Relaxed surfaces of ZnV4Ru5 (R-3m)

Miller indices refer to the conventional cell with roughly a = 4.2 Å, c = 25.8 Å. A slab's termination, or an adsorbate's site, needn't be the most stable one. Unless it was free, the lattice is the bulk crystal's, which may come from another functional.

A (0001) slab (10 Ru, 8 V and 2 Zn atoms, net moment 2.2 μB), relaxed in r2SCAN with the first 10 atoms held:
20
Lattice="4.2161 0 0 -2.108 3.6512 0 0 0 30.9121" pbc="T T F"
Ru 2.108 1.217 11.597
V 0 0 12.448
Ru 0 2.434 13.269
V 2.108 1.217 14.263
Ru 0 0 14.998
Zn 0 2.434 15.914
Ru 2.108 1.217 16.831
V 0 0 17.565
Ru 0 2.434 18.559
V 2.108 1.217 19.38
Zn 0 0 7.307
Ru 0 2.434 8.333
V 2.108 1.217 8.686
Ru 0 0 10.015
V 0 2.434 10.627
Ru 0 0 20.187
V 0 2.434 21.218
Ru 2.108 1.217 21.824
V 0 0 22.953
Ru 0 2.434 23.474

A (0001) slab (20 Ru, 16 V and 4 Zn atoms, net moment 4.9 μB), relaxed in r2SCAN:
40
Lattice="4.2161 0 0 0 7.3024 0 0 0 31.8284" pbc="T T F"
Zn 0 7.262 7.331
Ru 0 2.361 8.345
Ru 2.108 6.095 8.354
V 2.108 1.199 8.759
V 0 4.861 8.83
Ru 2.108 3.659 10.003
Ru 0 7.296 10.038
V 0 2.441 10.615
V 2.108 6.081 10.647
Ru 2.108 1.216 11.618
Ru 0 4.873 11.631
V 2.108 3.645 12.448
V 0 0.004 12.468
Ru 0 2.437 13.265
Ru 2.108 6.084 13.271
V 2.108 1.219 14.268
V 0 4.867 14.273
Ru 0 0 15.001
Ru 2.108 3.651 14.996
Zn 0 2.435 15.911
Zn 2.108 6.085 15.917
Ru 2.108 1.217 16.828
Ru 0 4.868 16.833
V 2.108 3.653 17.555
V 0 7.301 17.56
Ru 0 2.435 18.558
Ru 2.108 6.083 18.564
V 2.108 1.213 19.361
V 0 4.874 19.381
Ru 0 0.001 20.21
Ru 2.108 3.646 20.197
V 0 2.439 21.181
V 2.108 6.079 21.213
Ru 2.108 1.223 21.79
Ru 0 4.86 21.826
V 2.108 3.659 22.998
V 0 0.019 23.069
Ru 0 2.424 23.474
Ru 2.108 6.159 23.483
Zn 2.108 1.258 24.497

A (11-20) slab (25 Ru, 20 V and 5 Zn atoms, net moment 3.3 μB), relaxed in r2SCAN:
50
Lattice="7.3024 0 0 2.4341 8.6342 0 0 0 22.9921" pbc="T T F"
Zn 0 0 7.053
V 2.45 3.416 7.199
V 7.287 5.218 7.199
V 4.918 1.619 7.303
V 4.818 7.015 7.303
Ru 2.455 1.024 7.384
Ru 7.338 2.688 7.423
Ru 4.868 4.317 7.415
Ru 2.399 5.947 7.423
Ru 7.282 7.61 7.384
V 1.216 1.631 9.327
V 6.087 3.46 9.311
V 3.649 5.174 9.311
V 8.521 7.003 9.327
Zn 3.651 0 9.405
Ru 6.091 0.905 9.404
Ru 3.638 2.659 9.407
Ru 1.217 4.317 9.388
Ru 6.098 5.975 9.407
Ru 3.646 7.729 9.404
Zn 0 0 11.496
Ru 2.436 0.949 11.496
V 4.886 1.651 11.496
Ru 7.299 2.672 11.496
V 2.427 3.45 11.496
Ru 4.868 4.317 11.496
V 7.309 5.184 11.496
Ru 2.438 5.962 11.496
V 4.85 6.984 11.496
Ru 7.301 7.686 11.496
Zn 3.651 0 13.587
Ru 6.091 0.905 13.588
Ru 3.638 2.659 13.585
Ru 1.217 4.317 13.605
Ru 6.098 5.975 13.585
Ru 3.646 7.729 13.588
V 1.216 1.631 13.665
V 6.087 3.46 13.681
V 3.649 5.174 13.681
V 8.521 7.003 13.665
Ru 2.455 1.024 15.609
Ru 7.338 2.688 15.569
Ru 4.868 4.317 15.577
Ru 2.399 5.947 15.569
Ru 7.282 7.61 15.609
V 4.918 1.619 15.689
V 4.818 7.015 15.689
V 2.45 3.416 15.793
V 7.287 5.218 15.793
Zn 0 0 15.94

A (1 0 -1 10) slab (25 Ru, 20 V and 5 Zn atoms, net moment 4.2 μB), relaxed in r2SCAN:
50
Lattice="4.2161 0 0 0 14.9223 0 0 0 23.1343" pbc="T T F"
Zn 2.108 11.922 7.106
V 2.108 2.926 7.237
V 2.108 5.921 7.254
V 2.108 8.974 7.287
Ru 0 1.559 7.43
Ru 0 13.454 7.439
Ru 0 4.468 7.477
Ru 0 7.389 7.504
Ru 0 10.391 7.505
V 2.108 14.861 7.487
V 0 12.035 9.314
Ru 2.108 1.554 9.416
V 0 2.894 9.441
Ru 2.108 4.523 9.392
V 0 5.935 9.403
V 0 8.981 9.354
Ru 2.108 7.448 9.469
Ru 2.108 10.42 9.538
Ru 2.108 13.368 9.519
Zn 0 14.92 9.509
V 2.108 0.065 11.523
Ru 0 4.523 11.493
Ru 0 7.519 11.509
V 2.108 8.943 11.535
Ru 0 1.433 11.641
Zn 2.108 2.978 11.567
V 2.108 5.89 11.612
Ru 0 10.439 11.567
V 2.108 11.935 11.599
Ru 0 13.359 11.625
Zn 0 5.958 13.625
Ru 2.108 7.51 13.615
Ru 2.108 10.458 13.597
V 0 0.021 13.732
Ru 2.108 1.433 13.742
V 0 3.062 13.693
Ru 2.108 4.402 13.719
Ru 2.108 13.43 13.665
V 0 8.843 13.82
V 0 11.897 13.78
V 2.108 6.017 15.647
Ru 0 10.488 15.629
Ru 0 13.49 15.63
Ru 0 1.488 15.657
Ru 0 4.397 15.705
Ru 0 7.424 15.695
V 2.108 11.904 15.847
V 2.108 0.035 15.881
V 2.108 3.03 15.897
Zn 2.108 8.957 16.029

A (01-12) slab (15 Ru, 12 V and 3 Zn atoms, net moment 4.6 μB), relaxed in r2SCAN with the first 10 atoms held:
30
Lattice="4.2161 0 0 0 8.9708 0 0 0 24.385" pbc="T T F"
Ru 2.108 2.504 10.794
Zn 0 6.989 10.794
Ru 0 0.564 11.512
V 2.108 5.07 11.518
V 0 2.993 12.197
Ru 2.108 7.541 12.214
V 2.108 1.024 12.906
Ru 0 5.447 12.888
Ru 2.108 3.453 13.591
V 0 7.918 13.585
Zn 2.108 7.959 7.293
Ru 0 3.593 7.519
V 0 6.035 8.059
Ru 2.108 1.501 8.174
V 2.108 4.009 8.551
Ru 0 8.473 8.726
V 0 1.979 9.262
Ru 2.108 6.383 9.375
V 2.108 8.904 10.022
Ru 0 4.402 10.135
Ru 0 1.522 14.283
Zn 2.108 6.035 14.284
Ru 2.108 8.61 15.025
V 0 4.144 15.101
Ru 0 6.597 15.736
V 2.108 2.033 15.849
Ru 2.108 4.486 16.291
V 0 0.065 16.495
Ru 0 2.424 16.873
V 2.108 7.004 16.961

A (10-17) slab (40 Ru, 32 V and 8 Zn atoms, net moment 12 μB), relaxed in r2SCAN:
80
Lattice="8.4321 0 0 -2.108 12.1298 0 0 0 24.956" pbc="T T F"
Ru -0.001 8.971 7.617
V 2.073 10.744 7.582
V 6.359 10.74 7.582
Ru 2.102 0.032 7.977
V 0.011 1.624 8.05
Ru 4.223 12.125 7.991
V 4.205 1.625 8.053
Zn -0.001 4.474 8.316
Zn 4.217 4.471 8.31
Ru 2.106 2.906 8.484
Ru 6.326 2.91 8.477
Ru 2.111 5.902 8.919
Ru 6.321 5.908 8.921
V 0.001 7.249 9.144
V 4.215 7.288 9.221
Ru 2.209 8.874 9.368
Ru 6.223 8.876 9.367
V 4.215 10.208 9.414
V 0.002 10.235 9.49
Ru 2.105 11.798 9.914
Ru 6.327 11.794 9.921
V 2.105 1.155 10.092
V 6.327 1.16 10.065
Ru -0.002 2.562 10.463
Ru 4.218 2.572 10.469
V 2.113 4.199 10.57
V 6.321 4.193 10.556
Ru 0.003 5.438 10.992
Ru 4.214 5.471 10.958
Zn 2.094 6.985 11.217
Zn 6.339 6.99 11.214
Ru 0.001 8.528 11.393
Ru 4.215 8.502 11.404
V 2.1 9.846 11.692
V 6.332 9.85 11.689
Ru 4.21 11.45 11.87
Ru 0.007 11.477 11.921
V -0.006 0.73 12.2
V 4.222 0.735 12.184
Ru 2.107 2.224 12.482
Ru 6.325 2.212 12.474
V 0.006 3.706 12.756
V 4.21 3.701 12.772
Ru 6.317 5.089 13.035
Ru 2.114 5.117 13.086
V -0.008 6.716 13.267
V 4.224 6.721 13.264
Ru 6.323 8.038 13.563
Ru 2.109 8.065 13.552
Zn -0.014 9.576 13.742
Zn 4.23 9.582 13.739
Ru 2.11 11.095 13.998
Ru 6.321 11.128 13.964
V 2.111 0.244 14.4
V 6.319 0.237 14.386
Ru 0.002 1.875 14.493
Ru 4.214 1.865 14.487
V 2.105 3.277 14.891
V 6.327 3.282 14.864
Ru -0.003 4.772 15.035
Ru 4.219 4.768 15.042
V 6.322 6.331 15.466
V 2.109 6.358 15.542
Ru 0.101 7.69 15.589
Ru 4.115 7.693 15.588
V 2.109 9.278 15.735
V 6.323 9.317 15.812
Ru 0.003 10.658 16.035
Ru 4.213 10.664 16.037
Ru 2.106 1.527 16.479
Ru 6.326 1.531 16.472
Zn 2.107 12.095 16.646
Zn 6.325 12.092 16.64
V -0.011 2.812 16.906
V 4.227 2.811 16.903
Ru 2.101 4.441 16.965
Ru 6.33 4.405 16.979
Ru 6.325 7.595 17.339
V -0.035 5.826 17.374
V 4.252 5.822 17.374
